Hexagonal LiY3S3Se2 from first principles

The formula and the starting structure were drawn at random, so another structure may well be more stable.

How was it computed?
Structure relaxed by PBEsol in the program GPAW. Also run on that structure: the hybrid HSE06 (VASP). Relaxed separately: the machine-learned potential MACE-MPA-0 and SCAN (VASP).

Computing times, on virtual CPUs of a shared server
Method | k-points | One run
PBEsol (GPAW) | 3×3×6 | 2.6 min on 2 CPUs
SCAN (VASP) | 3×3×6 | not given
HSE06 (VASP) | 2×2×3 | not given
MACE-MPA-0 | n/a | under 1 s on 1 CPU
One run is the wall time to compute the 9-atom cell from scratch, at fixed geometry with those k-points, plus any analysis of its bands, orbitals and charges, which differs between methods.

The formation energy's elemental references include the S8 molecule.

Where are the atoms?
The crystal is hexagonal (P-62m). Its primitive cell in fractional coordinates:
a, b, c = 9.078, 9.078, 4.244 Å; α, β, γ = 90°, 90°, 120°
Li 0 0 0.5
S 0 0.2542 0.5
S 0.7458 0.7458 0.5
S 0.2542 0 0.5
Se 0.6667 0.3333 0
Se 0.3333 0.6667 0
Y 0 0.4074 0
Y 0.5926 0.5926 0
Y 0.4074 0 0

Li has 3 S at 2.31 Å; Y has 2 S at 2.54 and 2 Se at 2.75 Å.

What does the calculation predict?
Property | Method and value
Band gap (eV) | PBEsol gives 2.14, HSE06 gives 3.14, SCAN gives 2.49
Formation energy (eV/atom) | PBEsol gives −1.479, MACE-MPA-0 gives −1.504, SCAN gives −1.745
Volume per atom (Å³) | PBEsol gives 33.65, MACE-MPA-0 gives 35.79, SCAN gives 34.42
Bulk modulus (GPa) | MACE-MPA-0 gives 38
Harmonic-mean electron mass (m_e) | PBEsol gives 0.549

In PBEsol the gap is direct; the valence edge is mainly Se p; the conduction edge is mainly Y d and Y s.

What is known of its stability?
At 0 K, PBEsol finds almost no stiffness against one strain, though PBEsol in the program VASP finds no imaginary vibration at the zone centre.